Relaxed point defects in Ca14Ti13O39H4 (Pm)

Each is one defect in a periodic cell, named by the atoms that it adds and removes. Nearby atoms may have rearranged, and its site needn't be the most stable one. Unless it was free, the lattice is the bulk crystal's, which may come from another functional.

One Ti vacancy (Ca56H16O156Ti51), relaxed in r2SCAN+U:
279
Lattice="-0.0334 0 10.917 -10.6869 0 -16.3802 0 -26.8086 0" pbc="T T T"
Ti -10.692 -9.474 -13.862
O -10.312 -26.797 -13.753
O -10.344 -19.161 -13.766
O -10.309 -7.641 -13.755
H -9.158 -13.413 -13.013
O -9.624 -24.573 -12.287
O -9.634 -21.382 -12.281
O -9.663 -16.965 -12.289
O -9.626 -9.864 -12.293
O -9.615 -5.409 -12.281
O -9.619 -2.21 -12.28
O -7.732 -15.387 -11.264
O -7.633 -11.42 -11.298
O -7.65 -22.981 -11.241
O -7.646 -3.797 -11.228
Ti -8.065 -24.898 -11.139
Ti -8.08 -21.056 -11.135
Ti -8.077 -17.184 -11.1
Ti -8.021 -9.644 -11.109
Ti -8.067 -5.771 -11.142
Ti -8.053 -1.922 -11.132
O -8.48 -26.793 -11.025
O -8.489 -19.181 -11.026
O -8.482 -7.611 -11.004
Ca -10.689 -3.812 -10.911
H -8.852 -13.408 -10.371
O -9.736 -13.397 -9.975
O -9.198 -24.576 -9.553
O -9.198 -21.384 -9.541
O -9.194 -16.94 -9.533
O -9.17 -9.892 -9.543
O -9.189 -5.399 -9.541
O -9.192 -2.205 -9.546
Ca -8.022 -19.181 -8.635
O -5.801 -15.269 -8.586
O -5.751 -11.556 -8.595
Ca -7.989 -7.618 -8.639
Ca -8.021 0 -8.639
O -5.81 -22.977 -8.514
Ti -5.534 -13.409 -8.455
O -5.798 -3.814 -8.519
H -7.319 -13.397 -8.364
Ti -10.701 -9.483 -8.394
O -10.336 -26.795 -8.3
O -10.342 -19.149 -8.296
O -10.308 -7.648 -8.297
Ca -8.125 -22.995 -8.17
Ca -8.113 -3.808 -8.175
Ca -8.107 -15.428 -8.112
Ca -8.052 -11.352 -8.088
H -9.401 -13.395 -7.369
O -6.951 -25.199 -7.267
O -6.954 -20.762 -7.262
O -6.975 -17.494 -7.302
O -6.952 -9.267 -7.309
O -6.935 -6.021 -7.264
O -6.943 -1.584 -7.263
O -9.642 -24.573 -6.83
O -9.653 -21.382 -6.821
O -9.674 -16.928 -6.828
O -9.618 -9.898 -6.841
O -9.639 -5.393 -6.83
O -9.641 -2.205 -6.826
H -5.819 -13.428 -6.714
Ca -5.452 -19.181 -5.895
Ca -5.412 -7.601 -5.872
Ca -5.437 0.001 -5.9
O -7.669 -22.983 -5.786
O -7.662 -3.787 -5.792
Ti -8.082 -24.896 -5.678
Ti -8.096 -21.054 -5.678
O -7.755 -15.358 -5.728
O -7.589 -11.401 -5.723
Ti -8.088 -5.764 -5.687
Ti -8.066 -1.921 -5.673
O -8.498 -26.791 -5.573
O -8.487 -19.179 -5.579
Ti -8.087 -17.156 -5.647
Ti -7.991 -9.65 -5.633
O -8.496 -7.592 -5.59
Ca -5.358 -23.001 -5.454
Ca -5.443 -15.378 -5.472
Ca -10.706 -3.805 -5.45
Ca -5.349 -3.824 -5.442
Ca -5.269 -11.628 -5.312
H -8.885 -13.577 -5.049
H -3.452 -13.725 -4.929
O -9.721 -13.397 -4.587
O -6.52 -25.2 -4.533
O -6.524 -20.757 -4.524
O -6.499 -17.503 -4.548
O -6.512 -9.143 -4.523
O -6.513 -5.998 -4.532
O -6.521 -1.573 -4.526
O -4.26 -13.603 -4.406
O -9.215 -24.577 -4.095
O -3.847 -24.577 -4.094
O -9.214 -21.382 -4.082
O -3.845 -21.386 -4.08
O -9.205 -16.992 -4.069
O -3.878 -16.889 -4.097
O -9.184 -9.84 -4.083
O -3.823 -9.838 -4.081
O -9.203 -5.4 -4.086
O -3.828 -5.393 -4.096
O -9.203 -2.208 -4.087
O -3.832 -2.199 -4.088
Ca -8.059 -19.193 -3.185
Ca -2.666 -19.192 -3.184
H -5.297 -14.493 -3.199
Ca -8.011 -7.605 -3.197
Ca -2.674 -7.647 -3.175
Ca -8.032 -0.002 -3.184
Ca -2.671 -0.004 -3.181
O -5.834 -22.977 -3.057
O -5.81 -3.785 -3.051
Ti -5.429 -21.14 -2.952
O -5.84 -11.384 -3.032
Ti -5.378 -5.751 -2.954
Ti -5.395 -24.933 -2.949
O -4.988 -19.153 -2.865
Ti -5.391 -17.352 -2.95
O -5.863 -15.216 -2.872
Ti -5.436 -9.599 -2.942
Ti -5.408 -1.93 -2.942
O -4.982 -26.789 -2.835
H -1.959 -13.388 -2.808
O -4.973 -7.579 -2.844
Ca -8.147 -23 -2.711
Ca -2.776 -22.998 -2.71
Ca -8.135 -15.496 -2.678
Ca -2.728 -15.434 -2.735
Ca -8.078 -11.335 -2.703
Ca -2.7 -11.322 -2.714
Ca -8.118 -3.821 -2.71
Ca -2.775 -3.809 -2.706
H -4.583 -12.859 -2.103
O -6.981 -17.522 -1.852
O -6.971 -25.199 -1.806
O -1.602 -25.199 -1.805
O -6.966 -20.753 -1.801
O -1.6 -20.759 -1.801
O -1.612 -17.52 -1.847
O -1.57 -9.27 -1.832
O -6.976 -9.197 -1.811
O -6.961 -6.009 -1.796
O -1.585 -6.041 -1.801
O -6.962 -1.582 -1.796
O -1.594 -1.584 -1.799
H -4.098 -13.078 -1.567
O -4.289 -24.571 -1.367
O -4.301 -21.376 -1.36
O -4.306 -16.988 -1.388
O -4.281 -9.787 -1.367
O -4.268 -5.383 -1.358
O -4.282 -2.203 -1.357
Ca -5.438 -7.637 -0.467
Ca -5.452 -19.205 -0.444
O -2.417 -15.369 -0.36
Ca -5.455 -0.004 -0.445
O -2.319 -22.983 -0.322
O -2.374 -11.409 -0.34
O -2.295 -3.796 -0.317
Ti -2.731 -24.894 -0.218
Ti -2.74 -21.05 -0.219
Ti -2.74 -17.159 -0.202
Ti -2.704 -9.633 -0.189
Ti -2.731 -5.755 -0.223
Ti -2.717 -1.918 -0.211
O -3.142 -26.793 -0.106
O -3.137 -19.181 -0.106
Ca -5.5 -15.531 -0.093
Ca -0.119 -15.423 -0.071
Ca -0.067 -11.368 -0.061
O -3.118 -7.602 -0.094
Ca -5.372 -22.997 0.008
Ca -0.006 -22.997 0.009
Ca -5.404 -11.28 -0.046
Ca -5.365 -3.813 0.002
H -3.658 -13.51 0.469
O -4.599 -13.439 0.695
O -6.534 -25.202 0.927
O -1.166 -25.203 0.93
O -6.542 -20.754 0.938
O -1.169 -20.761 0.935
O -6.518 -17.542 0.892
O -1.147 -17.496 0.898
O -6.494 -9.269 0.914
O -1.118 -9.282 0.912
O -6.518 -6.048 0.937
O -1.147 -6.029 0.938
O -6.534 -1.584 0.935
O -1.162 -1.58 0.937
O -3.862 -24.577 1.367
O -3.863 -21.372 1.381
O -3.863 -16.937 1.376
O -3.83 -9.853 1.397
O -3.846 -5.411 1.381
O -3.852 -2.207 1.373
Ca -2.709 -19.193 2.275
H -1.906 -13.406 2.304
Ca -2.671 -7.616 2.283
Ca -2.683 0.001 2.281
O -0.482 -22.981 2.405
O -0.353 -15.265 2.399
O -0.351 -11.552 2.394
O -0.468 -3.807 2.409
Ti -5.417 -24.914 2.509
Ti -0.049 -24.915 2.512
Ti -5.441 -21.115 2.512
Ti -0.076 -21.125 2.512
Ti -5.413 -17.294 2.525
Ti -0.051 -17.332 2.514
Ti -0.088 -13.4 2.499
Ti -5.415 -5.693 2.506
Ti -0.051 -5.68 2.507
Ti -5.415 -1.899 2.517
Ti -0.045 -1.895 2.519
O -4.996 -26.798 2.623
O -5.023 -19.136 2.634
Ti -5.378 -9.503 2.562
O -4.984 -7.659 2.653
Ca -2.797 -22.992 2.751
Ca -2.706 -15.439 2.777
Ca -2.696 -11.362 2.791
Ca -2.784 -3.809 2.751
H -3.998 -13.423 3.324
O -1.647 -17.531 3.599
O -1.613 -9.288 3.609
O -1.615 -25.2 3.654
O -1.622 -20.761 3.659
O -1.598 -6.028 3.657
O -1.607 -1.584 3.658
O -4.305 -24.576 4.09
O -4.319 -21.377 4.1
O -4.337 -16.883 4.077
O -4.337 -9.943 4.107
O -4.294 -5.408 4.096
O -4.302 -2.217 4.097
H -0.428 -13.401 4.219
Ca -0.114 -19.188 5.016
Ca -0.101 -7.625 5.023
Ca -0.105 0.002 5.02
O -2.336 -22.981 5.134
O -2.318 -15.389 5.118
O -2.343 -11.423 5.147
O -2.313 -3.8 5.132
Ti -2.745 -24.891 5.241
Ti -2.767 -21.046 5.243
Ti -2.741 -5.757 5.241
Ti -2.735 -1.92 5.248
O -3.158 -26.795 5.344
Ti -2.741 -17.148 5.257
Ti -2.728 -9.655 5.274
O -3.134 -7.617 5.332
O -3.172 -19.17 5.351
Ca -0.043 -15.41 5.426
Ca -0.053 -11.37 5.432
Ca -0.024 -22.997 5.467
O -1.185 -25.199 6.387
O -1.191 -20.75 6.398
O -1.177 -17.534 6.376
O -1.144 -9.279 6.378
O -1.171 -6.04 6.395
O -1.183 -1.582 6.393
O -0.498 -22.977 7.861
O -0.44 -15.258 7.854
O -0.431 -11.542 7.864
O -0.494 -3.81 7.861
Ti -0.065 -24.912 7.97
Ti -0.085 -21.121 7.971
Ti -0.067 -17.322 7.978
Ti -0.195 -13.392 8.031
Ti -0.066 -5.684 7.969
Ti -0.065 -1.899 7.978
H -0.602 -13.401 9.726
Ca -0.121 -26.806 10.474
Ca -0.121 -19.182 10.483
Ca -0.111 -7.619 10.48
